Relaxed structures from a DFT study of W on Nb's site at the coherent twin boundary on (112) in Nb (Im-3m)

They can include metastable forms and reference structures, such as a clean host or a free molecule. Learned potentials proposed many of the starting structures, and made any amorphous part.

A guest at one site (Nb155W), relaxed in r2SCAN with the slip held:
156
Lattice="0 -9.3442 0 8.5832 4.6721 0 0 0 35.1298" pbc="T T T"
Nb 0.5 -7.008 0.666
Nb 3.362 -7.008 0.664
Nb 0.5 -2.336 0.666
Nb 3.359 -2.336 0.664
Nb 6.221 -2.336 0.662
Nb 6.223 2.336 0.663
Nb 2.414 -4.671 2.013
Nb 5.277 -4.67 2.009
Nb 8.136 -4.67 2.01
Nb 2.414 -0.001 2.013
Nb 5.277 -0.002 2.009
Nb 8.136 -0.002 2.01
Nb 1.462 -7.008 3.367
Nb 1.459 -2.336 3.371
Nb 4.318 -2.336 3.365
Nb 7.182 -2.336 3.366
Nb 4.32 2.336 3.361
Nb 7.182 2.336 3.366
Nb 0.502 -4.67 4.719
Nb 3.364 -4.67 4.723
Nb 6.224 -4.669 4.718
Nb 0.502 -0.002 4.719
Nb 3.364 -0.002 4.723
Nb 6.224 -0.003 4.718
Nb 2.384 -7.008 6.06
Nb 2.387 -2.336 6.072
Nb 5.25 -2.336 6.061
Nb 8.121 -2.336 6.084
Nb 5.243 2.336 6.058
Nb 8.111 2.336 6.066
Nb 1.428 -4.692 7.395
Nb 4.303 -4.671 7.385
Nb 7.165 -4.678 7.378
Nb 1.428 0.019 7.395
Nb 4.303 -0.001 7.385
Nb 7.165 0.006 7.378
W 0.585 -7.008 8.739
Nb 3.397 -7.008 8.744
Nb 0.594 -2.336 8.768
Nb 3.467 -2.336 8.771
Nb 6.371 -2.336 8.765
Nb 6.308 2.336 8.756
Nb 2.012 -4.687 10.115
Nb 4.886 -4.675 10.113
Nb 7.762 -4.656 10.102
Nb 2.012 0.015 10.115
Nb 4.886 0.003 10.113
Nb 7.762 -0.016 10.102
Nb 0.007 -7.008 11.468
Nb 2.862 -7.008 11.496
Nb 0.008 -2.336 11.493
Nb 2.87 -2.336 11.495
Nb 5.729 -2.336 11.496
Nb 5.728 2.336 11.496
Nb 0.951 -4.675 12.815
Nb 3.814 -4.673 12.817
Nb 6.676 -4.67 12.817
Nb 0.951 0.003 12.815
Nb 3.814 0.001 12.817
Nb 6.676 -0.002 12.817
Nb 1.928 -7.008 14.157
Nb 1.933 -2.336 14.157
Nb 4.792 -2.336 14.164
Nb 7.651 -2.336 14.16
Nb 4.792 2.336 14.162
Nb 7.653 2.336 14.157
Nb 0.026 -4.673 15.513
Nb 2.888 -4.673 15.513
Nb 5.749 -4.671 15.517
Nb 0.026 0.001 15.513
Nb 2.888 0.001 15.513
Nb 5.749 -0.001 15.517
Nb 0.982 -7.008 16.868
Nb 3.846 -7.008 16.871
Nb 0.983 -2.336 16.865
Nb 3.842 -2.336 16.87
Nb 6.703 -2.336 16.873
Nb 6.707 2.336 16.868
Nb 1.93 -4.672 18.214
Nb 4.791 -4.673 18.216
Nb 7.653 -4.672 18.217
Nb 1.93 0 18.214
Nb 4.791 0 18.216
Nb 7.653 0 18.217
Nb 0.017 -7.008 19.563
Nb 2.878 -7.008 19.562
Nb 0.016 -2.336 19.562
Nb 2.876 -2.336 19.562
Nb 5.738 -2.336 19.563
Nb 5.739 2.336 19.563
Nb 0.972 -4.672 20.916
Nb 3.833 -4.672 20.917
Nb 6.694 -4.672 20.918
Nb 0.972 0 20.916
Nb 3.833 0 20.917
Nb 6.694 0 20.918
Nb 1.929 -7.008 22.271
Nb 1.929 -2.336 22.271
Nb 4.79 -2.336 22.272
Nb 7.651 -2.336 22.272
Nb 4.79 2.336 22.272
Nb 7.651 2.336 22.272
Nb 0.042 -4.672 23.616
Nb 2.903 -4.672 23.615
Nb 5.764 -4.672 23.616
Nb 0.042 0 23.616
Nb 2.903 0 23.615
Nb 5.764 0 23.616
Nb 0.985 -7.008 24.941
Nb 3.846 -7.008 24.941
Nb 0.985 -2.336 24.941
Nb 3.846 -2.336 24.941
Nb 6.707 -2.336 24.941
Nb 6.707 2.336 24.941
Nb 1.827 -4.672 26.322
Nb 4.688 -4.672 26.322
Nb 7.549 -4.672 26.322
Nb 1.827 0 26.322
Nb 4.688 0 26.322
Nb 7.549 0 26.322
Nb 0.396 -7.008 27.687
Nb 3.257 -7.008 27.687
Nb 0.395 -2.336 27.687
Nb 3.257 -2.336 27.687
Nb 6.118 -2.336 27.687
Nb 6.118 2.336 27.687
Nb 2.414 -4.672 29.069
Nb 5.275 -4.672 29.069
Nb 8.137 -4.672 29.069
Nb 2.414 0 29.069
Nb 5.275 0 29.069
Nb 8.137 0 29.069
Nb 1.471 -7.008 30.394
Nb 1.47 -2.336 30.394
Nb 4.331 -2.336 30.393
Nb 7.193 -2.336 30.393
Nb 4.331 2.336 30.393
Nb 7.192 2.336 30.393
Nb 0.496 -4.672 31.738
Nb 3.357 -4.672 31.738
Nb 6.219 -4.672 31.737
Nb 0.496 0 31.738
Nb 3.357 0 31.738
Nb 6.219 0 31.737
Nb 2.402 -7.008 33.094
Nb 2.401 -2.336 33.093
Nb 5.262 -2.336 33.092
Nb 8.125 -2.336 33.092
Nb 5.263 2.336 33.092
Nb 8.124 2.336 33.092
Nb 1.445 -4.672 34.448
Nb 4.306 -4.672 34.447
Nb 7.168 -4.672 34.447
Nb 1.445 0 34.448
Nb 4.306 0 34.447
Nb 7.168 0 34.447

A guest at one site (Nb155W), relaxed in r2SCAN with the slip held:
156
Lattice="0 -9.3442 0 8.5832 4.6721 0 0 0 35.1298" pbc="T T T"
Nb 0.5 -7.009 0.663
Nb 3.362 -7.008 0.664
Nb 0.5 -2.335 0.663
Nb 3.362 -2.336 0.664
Nb 6.225 -2.336 0.664
Nb 6.225 2.336 0.664
Nb 2.419 -4.672 2.013
Nb 5.276 -4.672 2.011
Nb 8.136 -4.672 2.01
Nb 2.412 0 2.01
Nb 5.275 0 2.004
Nb 8.14 0 2.013
Nb 1.457 -7.006 3.36
Nb 1.457 -2.338 3.36
Nb 4.319 -2.334 3.368
Nb 7.18 -2.339 3.367
Nb 4.319 2.334 3.368
Nb 7.18 2.339 3.367
Nb 0.504 -4.672 4.717
Nb 3.364 -4.672 4.718
Nb 6.223 -4.672 4.715
Nb 0.514 0 4.747
Nb 3.355 0 4.713
Nb 6.212 0 4.717
Nb 2.376 -7.036 6.066
Nb 2.376 -2.308 6.066
Nb 5.247 -2.336 6.062
Nb 8.108 -2.331 6.053
Nb 5.247 2.336 6.062
Nb 8.108 2.331 6.053
Nb 1.443 -4.672 7.375
Nb 4.294 -4.672 7.376
Nb 7.196 -4.672 7.377
W 1.43 0 7.369
Nb 4.255 0 7.389
Nb 7.162 0 7.376
Nb 0.595 -7.032 8.728
Nb 0.595 -2.312 8.728
Nb 3.446 -7.014 8.758
Nb 3.446 -2.331 8.758
Nb 6.311 -2.331 8.756
Nb 6.311 2.331 8.756
Nb 2.024 -4.672 10.105
Nb 4.892 -4.672 10.118
Nb 7.749 -4.672 10.109
Nb 2.035 0 10.079
Nb 4.903 0 10.124
Nb 7.759 0 10.114
Nb 0.01 -7.011 11.491
Nb 2.873 -7.01 11.495
Nb 0.01 -2.333 11.491
Nb 2.873 -2.334 11.495
Nb 5.736 -2.339 11.498
Nb 5.736 2.339 11.498
Nb 0.955 -4.672 12.813
Nb 3.816 -4.672 12.819
Nb 6.676 -4.672 12.823
Nb 0.956 0 12.812
Nb 3.817 0 12.818
Nb 6.679 0 12.825
Nb 1.929 -7.009 14.158
Nb 1.929 -2.335 14.158
Nb 4.79 -2.336 14.163
Nb 7.653 -2.338 14.164
Nb 4.79 2.336 14.163
Nb 7.653 2.338 14.164
Nb 0.026 -4.672 15.515
Nb 2.886 -4.672 15.514
Nb 5.748 -4.672 15.52
Nb 0.026 0 15.516
Nb 2.886 0 15.514
Nb 5.747 0 15.521
Nb 0.982 -7.008 16.87
Nb 3.842 -7.008 16.871
Nb 0.982 -2.336 16.87
Nb 3.842 -2.336 16.871
Nb 6.704 -2.336 16.873
Nb 6.704 2.336 16.873
Nb 1.929 -4.672 18.216
Nb 4.789 -4.672 18.219
Nb 7.651 -4.672 18.219
Nb 1.928 0 18.217
Nb 4.789 0 18.217
Nb 7.651 0 18.218
Nb 0.014 -7.008 19.565
Nb 2.875 -7.008 19.563
Nb 0.014 -2.336 19.565
Nb 2.875 -2.336 19.563
Nb 5.736 -2.336 19.565
Nb 5.736 2.336 19.565
Nb 0.97 -4.672 20.919
Nb 3.831 -4.672 20.919
Nb 6.692 -4.672 20.92
Nb 0.97 0 20.919
Nb 3.831 0 20.918
Nb 6.692 0 20.919
Nb 1.927 -7.008 22.273
Nb 1.927 -2.336 22.273
Nb 4.788 -2.336 22.273
Nb 7.649 -2.336 22.274
Nb 4.788 2.336 22.273
Nb 7.649 2.336 22.274
Nb 0.04 -4.672 23.618
Nb 2.901 -4.672 23.617
Nb 5.762 -4.672 23.618
Nb 0.04 0 23.618
Nb 2.901 0 23.617
Nb 5.762 0 23.617
Nb 0.984 -7.008 24.942
Nb 3.845 -7.008 24.942
Nb 0.984 -2.336 24.942
Nb 3.845 -2.336 24.942
Nb 6.706 -2.336 24.942
Nb 6.706 2.336 24.942
Nb 1.827 -4.672 26.324
Nb 4.688 -4.672 26.323
Nb 7.549 -4.672 26.324
Nb 1.827 0 26.324
Nb 4.688 0 26.324
Nb 7.549 0 26.324
Nb 0.398 -7.008 27.688
Nb 3.258 -7.008 27.688
Nb 0.398 -2.336 27.688
Nb 3.258 -2.336 27.688
Nb 6.119 -2.336 27.688
Nb 6.119 2.336 27.688
Nb 2.416 -4.672 29.069
Nb 5.278 -4.672 29.07
Nb 8.139 -4.672 29.07
Nb 2.416 0 29.069
Nb 5.277 0 29.07
Nb 8.138 0 29.069
Nb 1.472 -7.008 30.395
Nb 1.472 -2.336 30.395
Nb 4.334 -2.336 30.394
Nb 7.195 -2.336 30.394
Nb 4.334 2.336 30.394
Nb 7.195 2.336 30.394
Nb 0.498 -4.672 31.739
Nb 3.359 -4.672 31.738
Nb 6.22 -4.672 31.739
Nb 0.499 0 31.738
Nb 3.36 0 31.739
Nb 6.221 0 31.739
Nb 2.403 -7.008 33.093
Nb 2.403 -2.336 33.093
Nb 5.264 -2.336 33.093
Nb 8.126 -2.336 33.092
Nb 5.264 2.336 33.093
Nb 8.126 2.336 33.092
Nb 1.448 -4.672 34.448
Nb 4.307 -4.672 34.448
Nb 7.168 -4.672 34.447
Nb 1.447 0 34.448
Nb 4.31 0 34.446
Nb 7.17 0 34.448

A guest at one site (Nb155W), relaxed in r2SCAN with the slip held:
156
Lattice="0 -9.3442 0 8.5832 4.6721 0 0 0 35.1298" pbc="T T T"
Nb 0.502 -7.008 0.669
Nb 3.36 -7.008 0.669
Nb 0.503 -2.336 0.669
Nb 3.365 -2.336 0.668
Nb 6.222 -2.336 0.665
Nb 6.222 2.336 0.659
Nb 2.416 -4.67 2.012
Nb 5.275 -4.674 2.013
Nb 8.138 -4.669 2.011
Nb 2.416 -0.002 2.012
Nb 5.275 0.002 2.013
Nb 8.138 -0.003 2.011
Nb 1.471 -7.008 3.398
Nb 1.457 -2.336 3.368
Nb 4.315 -2.336 3.365
Nb 7.179 -2.336 3.361
Nb 4.313 2.336 3.36
Nb 7.172 2.336 3.362
Nb 0.501 -4.67 4.713
Nb 3.349 -4.7 4.728
Nb 6.223 -4.669 4.713
Nb 0.501 -0.002 4.713
Nb 3.349 0.028 4.728
Nb 6.223 -0.004 4.713
Nb 5.246 -2.336 6.047
Nb 8.144 -2.336 6.049
W 2.387 -7.008 6.05
Nb 2.385 -2.336 6.054
Nb 5.213 2.336 6.051
Nb 8.107 2.336 6.059
Nb 1.448 -4.697 7.356
Nb 4.295 -4.672 7.372
Nb 7.158 -4.677 7.374
Nb 1.448 0.025 7.356
Nb 4.295 0 7.372
Nb 7.158 0.005 7.374
Nb 0.598 -7.008 8.75
Nb 3.425 -7.008 8.712
Nb 3.452 -2.336 8.749
Nb 6.322 -2.336 8.747
Nb 0.595 -2.336 8.754
Nb 6.305 2.336 8.751
Nb 2.027 -4.675 10.112
Nb 4.887 -4.672 10.107
Nb 7.751 -4.671 10.112
Nb 2.027 0.003 10.112
Nb 4.887 0 10.107
Nb 7.751 -0.001 10.112
Nb 0.009 -7.008 11.5
Nb 2.867 -7.008 11.492
Nb 0.01 -2.336 11.489
Nb 2.873 -2.336 11.492
Nb 5.733 -2.336 11.494
Nb 5.731 2.336 11.494
Nb 0.954 -4.673 12.819
Nb 3.815 -4.673 12.817
Nb 6.675 -4.672 12.818
Nb 0.954 0 12.819
Nb 3.815 0.001 12.817
Nb 6.675 0 12.818
Nb 1.93 -7.008 14.163
Nb 1.929 -2.336 14.162
Nb 4.789 -2.336 14.162
Nb 7.651 -2.336 14.164
Nb 4.79 2.336 14.161
Nb 7.651 2.336 14.161
Nb 0.025 -4.672 15.518
Nb 2.887 -4.672 15.516
Nb 5.747 -4.673 15.516
Nb 0.025 0 15.518
Nb 2.887 0 15.516
Nb 5.747 0.001 15.516
Nb 0.982 -7.008 16.872
Nb 3.843 -7.008 16.871
Nb 0.982 -2.336 16.871
Nb 3.843 -2.336 16.87
Nb 6.704 -2.336 16.872
Nb 6.704 2.336 16.871
Nb 1.929 -4.672 18.218
Nb 4.79 -4.672 18.217
Nb 7.651 -4.672 18.218
Nb 1.929 0 18.218
Nb 4.79 0 18.217
Nb 7.651 0 18.218
Nb 0.015 -7.008 19.565
Nb 2.876 -7.008 19.565
Nb 0.015 -2.336 19.565
Nb 2.876 -2.336 19.564
Nb 5.737 -2.336 19.565
Nb 5.737 2.336 19.564
Nb 0.972 -4.672 20.92
Nb 3.833 -4.672 20.919
Nb 6.694 -4.672 20.919
Nb 0.972 0 20.92
Nb 3.833 0 20.919
Nb 6.694 0 20.919
Nb 1.929 -7.008 22.274
Nb 1.928 -2.336 22.274
Nb 4.789 -2.336 22.274
Nb 7.651 -2.336 22.274
Nb 4.789 2.336 22.274
Nb 7.65 2.336 22.274
Nb 0.042 -4.672 23.618
Nb 2.903 -4.672 23.618
Nb 5.764 -4.672 23.618
Nb 0.042 0 23.618
Nb 2.903 0 23.618
Nb 5.764 0 23.618
Nb 0.985 -7.008 24.943
Nb 3.846 -7.008 24.943
Nb 0.985 -2.336 24.943
Nb 3.847 -2.336 24.943
Nb 6.707 -2.336 24.943
Nb 6.707 2.336 24.943
Nb 1.828 -4.672 26.325
Nb 4.689 -4.672 26.325
Nb 7.55 -4.672 26.324
Nb 1.828 0 26.325
Nb 4.689 0 26.325
Nb 7.55 0 26.324
Nb 0.398 -7.008 27.689
Nb 3.259 -7.008 27.69
Nb 0.397 -2.336 27.689
Nb 3.258 -2.336 27.69
Nb 6.12 -2.336 27.689
Nb 6.12 2.336 27.689
Nb 2.416 -4.672 29.072
Nb 5.277 -4.672 29.071
Nb 8.138 -4.672 29.071
Nb 2.416 0 29.072
Nb 5.277 0 29.071
Nb 8.138 0 29.071
Nb 1.473 -7.008 30.395
Nb 1.472 -2.336 30.396
Nb 4.333 -2.336 30.396
Nb 7.194 -2.336 30.396
Nb 4.334 2.336 30.396
Nb 7.195 2.336 30.395
Nb 0.499 -4.672 31.74
Nb 3.359 -4.672 31.741
Nb 6.22 -4.672 31.74
Nb 0.499 0 31.74
Nb 3.359 0 31.741
Nb 6.22 0 31.74
Nb 2.402 -7.008 33.096
Nb 2.404 -2.336 33.097
Nb 5.263 -2.336 33.094
Nb 8.125 -2.336 33.093
Nb 5.264 2.336 33.093
Nb 8.127 2.336 33.094
Nb 1.446 -4.674 34.45
Nb 7.171 -4.671 34.447
Nb 1.446 0.001 34.45
Nb 7.171 -0.001 34.447
Nb 4.307 -4.672 34.451
Nb 4.307 0 34.451

A guest at one site (Nb155W), relaxed in r2SCAN with the slip held:
156
Lattice="0 -9.3442 0 8.5832 4.6721 0 0 0 35.1298" pbc="T T T"
Nb 0.499 -7.005 0.661
Nb 3.349 -7.039 0.677
Nb 0.499 -2.34 0.661
Nb 3.349 -2.305 0.677
Nb 6.222 -2.34 0.662
Nb 6.222 2.34 0.662
Nb 2.412 -4.672 2.001
Nb 5.271 -4.672 2.001
Nb 8.17 -4.672 2.005
W 2.408 0 2
Nb 5.234 0 2.002
Nb 8.135 0 2.004
Nb 1.465 -7.04 3.334
Nb 1.465 -2.304 3.334
Nb 4.313 -2.337 3.351
Nb 7.175 -2.331 3.351
Nb 4.313 2.337 3.351
Nb 7.175 2.331 3.351
Nb 0.499 -4.672 4.699
Nb 3.354 -4.672 4.698
Nb 6.223 -4.672 4.702
Nb 0.499 0 4.703
Nb 3.345 0 4.665
Nb 6.22 0 4.703
Nb 2.383 -7.008 6.043
Nb 2.383 -2.336 6.043
Nb 5.242 -2.332 6.042
Nb 8.105 -2.337 6.042
Nb 5.242 2.332 6.042
Nb 8.105 2.337 6.042
Nb 1.437 -4.672 7.366
Nb 4.296 -4.672 7.365
Nb 7.159 -4.672 7.372
Nb 1.439 0 7.362
Nb 4.299 0 7.366
Nb 7.162 0 7.369
Nb 0.596 -7.009 8.747
Nb 3.457 -7.009 8.749
Nb 0.596 -2.336 8.747
Nb 3.457 -2.335 8.749
Nb 6.315 -2.335 8.75
Nb 6.315 2.335 8.75
Nb 2.026 -4.672 10.112
Nb 4.887 -4.672 10.113
Nb 7.747 -4.672 10.114
Nb 2.026 0 10.111
Nb 4.889 0 10.116
Nb 7.749 0 10.113
Nb 0.009 -7.008 11.495
Nb 2.87 -7.009 11.495
Nb 0.009 -2.336 11.495
Nb 2.87 -2.336 11.495
Nb 5.731 -2.336 11.496
Nb 5.731 2.336 11.496
Nb 0.953 -4.672 12.82
Nb 3.814 -4.672 12.82
Nb 6.675 -4.672 12.82
Nb 0.954 0 12.819
Nb 3.814 0 12.821
Nb 6.675 0 12.821
Nb 1.928 -7.008 14.164
Nb 1.928 -2.336 14.164
Nb 4.789 -2.336 14.165
Nb 7.65 -2.336 14.165
Nb 4.789 2.336 14.165
Nb 7.65 2.336 14.165
Nb 0.024 -4.672 15.519
Nb 2.885 -4.672 15.519
Nb 5.746 -4.672 15.519
Nb 0.024 0 15.519
Nb 2.885 0 15.52
Nb 5.746 0 15.52
Nb 0.981 -7.008 16.874
Nb 3.842 -7.008 16.874
Nb 0.981 -2.336 16.874
Nb 3.842 -2.336 16.874
Nb 6.703 -2.336 16.874
Nb 6.703 2.336 16.874
Nb 1.928 -4.672 18.221
Nb 4.79 -4.672 18.221
Nb 7.651 -4.672 18.221
Nb 1.928 0 18.221
Nb 4.79 0 18.221
Nb 7.651 0 18.221
Nb 0.015 -7.008 19.568
Nb 2.876 -7.008 19.568
Nb 0.015 -2.336 19.568
Nb 2.876 -2.336 19.568
Nb 5.737 -2.336 19.568
Nb 5.737 2.336 19.568
Nb 0.972 -4.672 20.923
Nb 3.833 -4.672 20.923
Nb 6.694 -4.672 20.923
Nb 0.972 0 20.922
Nb 3.833 0 20.922
Nb 6.694 0 20.923
Nb 1.929 -7.008 22.277
Nb 1.929 -2.336 22.277
Nb 4.79 -2.336 22.277
Nb 7.651 -2.336 22.277
Nb 4.79 2.336 22.277
Nb 7.651 2.336 22.277
Nb 0.043 -4.672 23.622
Nb 2.904 -4.672 23.622
Nb 5.765 -4.672 23.621
Nb 0.043 0 23.621
Nb 2.904 0 23.622
Nb 5.765 0 23.622
Nb 0.987 -7.008 24.947
Nb 3.848 -7.008 24.947
Nb 0.987 -2.336 24.947
Nb 3.848 -2.336 24.947
Nb 6.709 -2.336 24.946
Nb 6.709 2.336 24.946
Nb 1.831 -4.672 26.329
Nb 4.691 -4.672 26.328
Nb 7.552 -4.672 26.328
Nb 1.83 0 26.328
Nb 4.691 0 26.329
Nb 7.553 0 26.329
Nb 0.4 -7.008 27.693
Nb 3.261 -7.008 27.693
Nb 0.4 -2.336 27.693
Nb 3.261 -2.336 27.693
Nb 6.122 -2.336 27.693
Nb 6.122 2.336 27.693
Nb 2.418 -4.672 29.076
Nb 5.278 -4.672 29.075
Nb 8.14 -4.672 29.075
Nb 2.418 0 29.076
Nb 5.28 0 29.073
Nb 8.141 0 29.075
Nb 1.474 -7.009 30.4
Nb 1.474 -2.335 30.4
Nb 4.335 -2.336 30.401
Nb 7.198 -2.337 30.398
Nb 4.335 2.336 30.401
Nb 7.198 2.337 30.398
Nb 0.503 -4.672 31.745
Nb 3.363 -4.672 31.745
Nb 6.222 -4.672 31.744
Nb 0.501 0 31.747
Nb 3.359 0 31.746
Nb 6.221 0 31.738
Nb 2.404 -7.007 33.097
Nb 2.404 -2.337 33.097
Nb 5.264 -2.334 33.1
Nb 8.127 -2.339 33.097
Nb 5.264 2.334 33.1
Nb 8.127 2.339 33.097
Nb 7.169 -4.672 34.447
Nb 4.305 0 34.446
Nb 7.163 0 34.448
Nb 1.449 -4.672 34.451
Nb 4.306 -4.672 34.451
Nb 1.461 0 34.486

A guest at one site (Nb155W), relaxed in r2SCAN with the slip held:
156
Lattice="0 -9.3442 0 8.5832 4.6721 0 0 0 35.1298" pbc="T T T"
W 0.498 -7.008 0.657
Nb 3.322 -7.008 0.655
Nb 0.498 -2.336 0.657
Nb 3.359 -2.336 0.654
Nb 6.257 -2.336 0.658
Nb 6.221 2.336 0.659
Nb 2.409 -4.669 1.996
Nb 5.27 -4.677 1.998
Nb 8.144 -4.64 1.983
Nb 2.409 -0.003 1.996
Nb 5.27 0.005 1.998
Nb 8.144 -0.032 1.983
Nb 1.44 -7.008 3.313
Nb 1.451 -2.336 3.345
Nb 4.319 -2.336 3.349
Nb 7.178 2.336 3.346
Nb 7.178 -2.336 3.351
Nb 4.315 2.336 3.351
Nb 0.495 -4.671 4.699
Nb 3.355 -4.676 4.699
Nb 6.218 -4.671 4.698
Nb 0.495 -0.001 4.699
Nb 3.355 0.003 4.699
Nb 6.218 -0.001 4.698
Nb 2.381 -7.008 6.041
Nb 2.38 -2.336 6.042
Nb 5.243 -2.336 6.048
Nb 8.105 -2.336 6.04
Nb 5.243 2.336 6.044
Nb 8.102 2.336 6.041
Nb 1.439 -4.673 7.368
Nb 4.298 -4.673 7.37
Nb 7.161 -4.672 7.367
Nb 1.439 0.001 7.368
Nb 4.298 0 7.37
Nb 7.161 0 7.367
Nb 0.596 -7.008 8.748
Nb 3.456 -7.008 8.75
Nb 0.594 -2.336 8.748
Nb 3.455 -2.336 8.75
Nb 6.318 2.336 8.75
Nb 6.317 -2.336 8.752
Nb 2.026 -4.673 10.114
Nb 4.888 -4.673 10.115
Nb 7.748 -4.672 10.114
Nb 2.026 0.001 10.114
Nb 4.888 0.001 10.115
Nb 7.748 0 10.114
Nb 0.009 -7.008 11.496
Nb 2.87 -7.008 11.497
Nb 0.009 -2.336 11.495
Nb 2.87 -2.336 11.496
Nb 5.731 -2.336 11.496
Nb 5.731 2.336 11.497
Nb 0.953 -4.672 12.821
Nb 3.814 -4.672 12.821
Nb 6.675 -4.672 12.821
Nb 0.953 0 12.821
Nb 3.814 0 12.821
Nb 6.675 0 12.821
Nb 1.928 -7.008 14.166
Nb 1.928 -2.336 14.165
Nb 4.789 -2.336 14.166
Nb 7.65 -2.336 14.166
Nb 4.789 2.336 14.166
Nb 7.65 2.336 14.165
Nb 0.024 -4.672 15.52
Nb 2.885 -4.672 15.52
Nb 5.746 -4.672 15.52
Nb 0.024 0 15.52
Nb 2.885 0 15.52
Nb 5.746 0 15.52
Nb 0.981 -7.008 16.875
Nb 3.842 -7.008 16.875
Nb 0.981 -2.336 16.875
Nb 3.842 -2.336 16.875
Nb 6.703 -2.336 16.875
Nb 6.703 2.336 16.875
Nb 1.929 -4.672 18.222
Nb 4.79 -4.672 18.222
Nb 7.651 -4.672 18.222
Nb 1.929 0 18.222
Nb 4.79 0 18.222
Nb 7.651 0 18.222
Nb 0.015 -7.008 19.569
Nb 2.876 -7.008 19.569
Nb 0.015 -2.336 19.569
Nb 2.876 -2.336 19.569
Nb 5.737 -2.336 19.568
Nb 5.737 2.336 19.569
Nb 0.972 -4.672 20.924
Nb 3.833 -4.672 20.923
Nb 6.694 -4.672 20.924
Nb 0.972 0 20.924
Nb 3.833 0 20.923
Nb 6.694 0 20.924
Nb 1.929 -7.008 22.278
Nb 1.929 -2.336 22.278
Nb 4.79 -2.336 22.278
Nb 7.651 -2.336 22.278
Nb 4.79 2.336 22.278
Nb 7.651 2.336 22.278
Nb 0.043 -4.672 23.623
Nb 2.904 -4.672 23.623
Nb 5.765 -4.672 23.622
Nb 0.043 0 23.623
Nb 2.904 0 23.623
Nb 5.765 0 23.622
Nb 0.987 -7.008 24.948
Nb 3.848 -7.008 24.948
Nb 0.987 -2.336 24.948
Nb 3.848 -2.336 24.947
Nb 6.709 -2.336 24.947
Nb 6.709 2.336 24.948
Nb 1.831 -4.672 26.33
Nb 4.692 -4.671 26.329
Nb 7.553 -4.672 26.329
Nb 1.831 0 26.33
Nb 4.692 -0.001 26.329
Nb 7.553 -0.001 26.329
Nb 0.4 -7.008 27.695
Nb 3.263 -7.008 27.692
Nb 0.401 -2.336 27.696
Nb 3.262 -2.336 27.694
Nb 6.123 -2.336 27.694
Nb 6.124 2.336 27.694
Nb 2.418 -4.672 29.077
Nb 5.281 -4.672 29.074
Nb 8.14 -4.671 29.076
Nb 2.418 0 29.077
Nb 5.281 0 29.074
Nb 8.14 -0.001 29.076
Nb 1.474 -7.008 30.403
Nb 1.477 -2.336 30.402
Nb 4.336 -2.336 30.4
Nb 7.198 -2.336 30.403
Nb 4.336 2.336 30.395
Nb 7.199 2.336 30.402
Nb 0.501 -4.671 31.744
Nb 3.361 -4.673 31.746
Nb 6.224 -4.669 31.745
Nb 0.501 -0.001 31.744
Nb 3.361 0.001 31.746
Nb 6.224 -0.003 31.745
Nb 2.401 -7.008 33.093
Nb 2.401 -2.336 33.098
Nb 5.264 -2.336 33.093
Nb 8.139 -2.336 33.131
Nb 5.26 2.336 33.095
Nb 8.128 2.336 33.098
Nb 4.309 -4.667 34.446
Nb 7.17 -4.675 34.447
Nb 4.309 -0.005 34.446
Nb 7.17 0.003 34.447
Nb 1.436 -4.704 34.461
Nb 1.436 0.032 34.461
